Relaxed structures: P63/mmc Ta4AlC3(0001) on Fm-3m Pt(111)

7 cells of Ta4AlC3(0001) on 9 of Pt(111), with [41-50] along [10-1]; the film is strained by +1.2% and +1.2% in the plane and −1.0% along its normal. The learned potential PET-MAD placed the film on the substrate, for up to three pairs of terminations. DFT then relaxed up to 6 Å on each side of the interface, with the rest of the substrate held and the rest of the film rigid, and the same atoms of each slab alone.

The interface (7 Al, 21 C, 54 Pt and 28 Ta atoms), relaxed in r2SCAN+rVV10:
110
Lattice="8.3482 0 0 -4.1741 7.2298 0 0 0 38.4" pbc="T T F"
Pt 1.393 0.808 7.51
Pt 4.176 0.808 7.51
Pt 6.959 0.808 7.51
Pt 0.002 3.218 7.51
Pt 2.785 3.218 7.51
Pt 5.567 3.218 7.51
Pt -1.39 5.628 7.51
Pt 1.393 5.628 7.51
Pt 4.176 5.628 7.51
Pt 0.001 1.607 9.801
Pt 2.784 1.607 9.801
Pt 5.566 1.607 9.801
Pt -1.391 4.017 9.801
Pt 1.392 4.017 9.801
Pt 4.175 4.017 9.801
Pt -2.782 6.427 9.801
Pt 0.001 6.427 9.801
Pt 2.784 6.427 9.801
Pt 0 0 12.053
Pt 2.783 0 12.053
Pt 5.566 0 12.053
Pt -1.391 2.41 12.053
Pt 1.391 2.41 12.053
Pt 4.174 2.41 12.053
Pt -2.783 4.82 12.053
Pt 0 4.82 12.053
Pt 2.783 4.82 12.053
Pt 1.344 0.814 14.306
Pt 4.135 0.84 14.31
Pt 6.917 0.836 14.318
Pt -0.04 3.229 14.317
Pt 2.736 3.229 14.293
Pt 5.544 3.233 14.314
Pt -1.412 5.641 14.306
Pt 4.145 5.639 14.294
Pt 1.354 5.659 14.293
Pt 1.353 4.043 16.543
Pt 4.168 3.998 16.53
Pt 2.784 6.474 16.54
Pt -0.024 1.614 16.63
Pt 2.726 1.602 16.581
Pt 5.543 1.637 16.631
Pt -1.384 4.035 16.63
Pt -2.772 6.408 16.583
Pt -0.008 6.481 16.598
Pt 2.801 4.84 18.711
Pt 4.038 2.355 18.932
Pt 1.303 2.506 18.934
Pt 5.529 4.68 18.933
Pt 0.055 4.947 18.949
Pt -4.073 7.162 18.938
Pt 5.697 0.06 18.959
Pt -1.39 2.424 19.046
Pt -1.393 7.201 19.034
Ta 7.462 0.685 21.187
Ta 2.185 1.649 21.192
Ta 5.188 2.77 21.184
Ta -0.221 3.699 21.185
Ta 2.733 4.774 21.215
Ta -2.616 5.864 21.194
Ta 0.328 6.831 21.196
C 0.931 0.33 22.378
C 3.959 1.35 22.37
C 6.915 2.377 22.444
C 1.554 3.407 22.381
C 4.517 4.451 22.373
C -0.849 5.452 22.376
C 2.145 6.497 22.375
Ta 5.708 0.978 23.647
Ta 0.368 2.025 23.649
Ta 3.935 6.168 23.649
Ta 3.345 3.049 23.652
Ta -2.041 4.105 23.65
Ta 0.934 5.122 23.656
Ta -1.437 7.189 23.673
C 7.51 0.656 24.983
C 2.144 1.69 24.985
C 5.123 2.719 24.983
C -0.247 3.755 24.985
C 2.737 4.786 24.978
C -2.634 5.821 24.986
C 0.352 6.852 24.985
Ta 0.943 0.311 26.292
Ta 3.924 1.344 26.292
Ta 6.906 2.377 26.292
Ta 1.539 3.41 26.292
Ta 4.52 4.443 26.292
Ta -0.846 5.475 26.292
Ta 2.135 6.508 26.292
C 5.711 1 27.569
C 0.345 2.033 27.569
C 3.326 3.065 27.569
C -2.041 4.098 27.569
C 0.941 5.131 27.569
C 3.922 6.164 27.569
C -1.444 7.197 27.569
Ta 7.497 0.655 28.741
Ta 2.131 1.688 28.741
Ta 5.112 2.721 28.741
Ta -0.255 3.753 28.741
Ta 2.727 4.786 28.741
Ta -2.64 5.819 28.741
Ta 0.342 6.852 28.741
Al 0.948 0.316 30.916
Al 3.929 1.349 30.916
Al 6.911 2.382 30.916
Al 1.544 3.415 30.916
Al 4.525 4.448 30.916
Al -0.841 5.481 30.916
Al 2.14 6.513 30.916

The strained slab of P63/mmc Ta4AlC3(0001) alone (7 Al, 21 C and 28 Ta atoms), relaxed in r2SCAN+rVV10:
56
Lattice="8.3482 0 0 -4.1741 7.2298 0 0 0 23.04" pbc="T T F"
Ta 7.526 0.637 6.672
Ta 2.159 1.67 6.672
Ta 5.141 2.703 6.672
Ta -0.226 3.736 6.672
Ta 2.756 4.769 6.672
Ta -2.611 5.801 6.672
Ta 0.37 6.834 6.672
C 0.962 0.298 7.817
C 3.944 1.331 7.817
C 6.925 2.364 7.817
C 1.558 3.396 7.817
C 4.54 4.429 7.817
C -0.827 5.462 7.817
C 2.155 6.495 7.817
Ta 5.731 0.985 9.107
Ta 0.364 2.018 9.107
Ta 3.345 3.051 9.107
Ta -2.021 4.084 9.107
Ta 0.96 5.117 9.107
Ta 3.942 6.149 9.107
Ta -1.425 7.182 9.107
C 7.52 0.648 10.438
C 2.153 1.681 10.438
C 5.135 2.714 10.438
C -0.232 3.746 10.438
C 2.75 4.779 10.438
C -2.617 5.812 10.438
C 0.365 6.845 10.438
Ta 0.955 0.308 11.743
Ta 3.937 1.341 11.743
Ta 6.918 2.374 11.743
Ta 1.552 3.407 11.743
Ta 4.533 4.439 11.743
Ta -0.834 5.472 11.743
Ta 2.148 6.505 11.743
C 5.724 0.997 13.02
C 0.357 2.029 13.02
C 3.339 3.062 13.02
C -2.028 4.095 13.02
C 0.954 5.128 13.02
C 3.935 6.161 13.02
C -1.432 7.193 13.02
Ta 7.51 0.652 14.192
Ta 2.143 1.685 14.192
Ta 5.125 2.717 14.192
Ta -0.242 3.75 14.192
Ta 2.74 4.783 14.192
Ta -2.627 5.816 14.192
Ta 0.354 6.849 14.192
Al 0.96 0.313 16.368
Al 3.942 1.346 16.368
Al 6.923 2.379 16.368
Al 1.557 3.412 16.368
Al 4.538 4.444 16.368
Al -0.829 5.477 16.368
Al 2.153 6.51 16.368

The interface (7 Al, 21 C, 54 Pt and 28 Ta atoms), relaxed in r2SCAN+rVV10:
110
Lattice="8.3482 0 0 -4.1741 7.2298 0 0 0 38.4" pbc="T T F"
Pt 1.393 0.808 7.637
Pt 4.176 0.808 7.637
Pt 6.959 0.808 7.637
Pt 0.002 3.218 7.637
Pt 2.785 3.218 7.637
Pt 5.567 3.218 7.637
Pt -1.39 5.628 7.637
Pt 1.393 5.628 7.637
Pt 4.176 5.628 7.637
Pt 0.001 1.607 9.928
Pt 2.784 1.607 9.928
Pt 5.566 1.607 9.928
Pt -1.391 4.017 9.928
Pt 1.392 4.017 9.928
Pt 4.175 4.017 9.928
Pt -2.782 6.427 9.928
Pt 0.001 6.427 9.928
Pt 2.784 6.427 9.928
Pt 0 0 12.18
Pt 2.783 0 12.18
Pt 5.566 0 12.18
Pt -1.391 2.41 12.18
Pt 1.391 2.41 12.18
Pt 4.174 2.41 12.18
Pt -2.783 4.82 12.18
Pt 0 4.82 12.18
Pt 2.783 4.82 12.18
Pt 1.339 0.836 14.428
Pt 4.127 0.827 14.435
Pt 6.911 0.829 14.43
Pt -0.049 3.242 14.431
Pt 2.737 3.241 14.414
Pt 5.521 3.234 14.424
Pt -1.44 5.649 14.429
Pt 1.349 5.652 14.424
Pt 4.13 5.654 14.432
Pt -0.043 1.634 16.716
Pt 2.748 1.63 16.683
Pt 5.538 1.619 16.711
Pt -1.439 4.031 16.704
Pt 1.351 4.045 16.683
Pt 4.144 4.039 16.681
Pt -0.026 6.441 16.702
Pt -2.819 6.464 16.705
Pt 2.751 6.459 16.714
Pt 2.824 0.023 19.042
Pt 1.395 2.442 19.036
Pt 4.149 2.414 19.021
Pt 2.787 4.823 19.023
Pt 5.527 4.867 19.046
Pt 0.013 0.044 19.112
Pt 6.907 2.416 19.118
Pt -0.034 4.769 19.053
Pt 1.39 7.2 19.119
Al 2.795 3.229 20.983
Al -1.665 4.053 21.046
Al 0.105 6.185 21.045
Al -2.623 6.647 21.042
Al 5.304 1.554 21.052
Al 0.074 1.858 21.053
Al 2.969 6.231 21.053
Ta 3.391 1.502 23.298
Ta 0.99 3.555 23.297
Ta 3.969 4.611 23.298
Ta 0.389 0.434 23.355
Ta 6.401 2.536 23.353
Ta -1.388 5.63 23.35
Ta 1.57 6.688 23.352
C 6.961 0.807 24.535
C 1.592 1.854 24.492
C 4.567 2.867 24.491
C -0.778 3.913 24.539
C 2.201 4.936 24.492
C -3.179 5.958 24.539
C -0.204 7.018 24.539
Ta 2.197 0.138 25.787
Ta 5.174 1.167 25.794
Ta -0.18 2.196 25.794
Ta 2.792 3.225 25.778
Ta 5.764 4.255 25.788
Ta 0.416 5.286 25.787
Ta 3.384 6.317 25.795
C 0.405 0.464 27.113
C 3.386 1.496 27.113
C 6.368 2.529 27.113
C 1.001 3.562 27.113
C 3.983 4.595 27.113
C -1.384 5.628 27.113
C 1.598 6.661 27.113
Ta 6.964 0.81 28.425
Ta 1.597 1.843 28.425
Ta 4.579 2.876 28.425
Ta -0.788 3.909 28.425
Ta 2.193 4.941 28.425
Ta -3.174 5.974 28.425
Ta -0.192 7.007 28.425
C 2.19 0.121 29.697
C 5.171 1.154 29.697
C -0.196 2.187 29.697
C 2.786 3.22 29.697
C 5.768 4.252 29.697
C 0.401 5.285 29.697
C 3.382 6.318 29.697
Ta 0.4 0.465 30.88
Ta 3.381 1.498 30.88
Ta 6.363 2.531 30.88
Ta 0.996 3.564 30.88
Ta 3.978 4.597 30.88
Ta -1.389 5.629 30.88
Ta 1.593 6.662 30.88

The strained slab of P63/mmc Ta4AlC3(0001) alone (7 Al, 21 C and 28 Ta atoms), relaxed in r2SCAN+rVV10:
56
Lattice="8.3482 0 0 -4.1741 7.2298 0 0 0 23.04" pbc="T T F"
Al 2.219 0.106 6.613
Al 5.203 1.141 6.613
Al -0.164 2.172 6.613
Al 2.818 3.204 6.613
Al 5.798 4.238 6.613
Al 0.433 5.269 6.613
Al 3.415 6.303 6.613
Ta 0.419 0.452 8.825
Ta 3.401 1.485 8.825
Ta 6.382 2.518 8.825
Ta 1.016 3.551 8.825
Ta 3.997 4.584 8.825
Ta -1.37 5.617 8.825
Ta 1.612 6.649 8.824
C 6.98 0.795 10.017
C 1.614 1.828 10.017
C 4.595 2.861 10.017
C -0.772 3.894 10.017
C 2.21 4.927 10.017
C -3.157 5.959 10.017
C -0.175 6.992 10.017
Ta 2.199 0.116 11.288
Ta 5.181 1.149 11.288
Ta -0.186 2.182 11.289
Ta 2.796 3.215 11.288
Ta 5.777 4.247 11.289
Ta 0.41 5.28 11.288
Ta 3.392 6.313 11.288
C 0.421 0.454 12.602
C 3.402 1.486 12.602
C 6.384 2.519 12.602
C 1.017 3.552 12.602
C 3.999 4.585 12.602
C -1.368 5.618 12.602
C 1.613 6.651 12.602
Ta 6.979 0.8 13.914
Ta 1.613 1.833 13.914
Ta 4.594 2.866 13.914
Ta -0.773 3.898 13.914
Ta 2.209 4.931 13.914
Ta -3.158 5.964 13.914
Ta -0.176 6.997 13.914
C 2.205 0.111 15.186
C 5.187 1.144 15.186
C -0.18 2.177 15.186
C 2.802 3.209 15.186
C 5.783 4.242 15.186
C 0.417 5.275 15.186
C 3.398 6.308 15.186
Ta 0.416 0.455 16.369
Ta 3.397 1.488 16.369
Ta 6.379 2.521 16.369
Ta 1.012 3.554 16.369
Ta 3.993 4.586 16.369
Ta -1.373 5.619 16.369
Ta 1.608 6.652 16.369
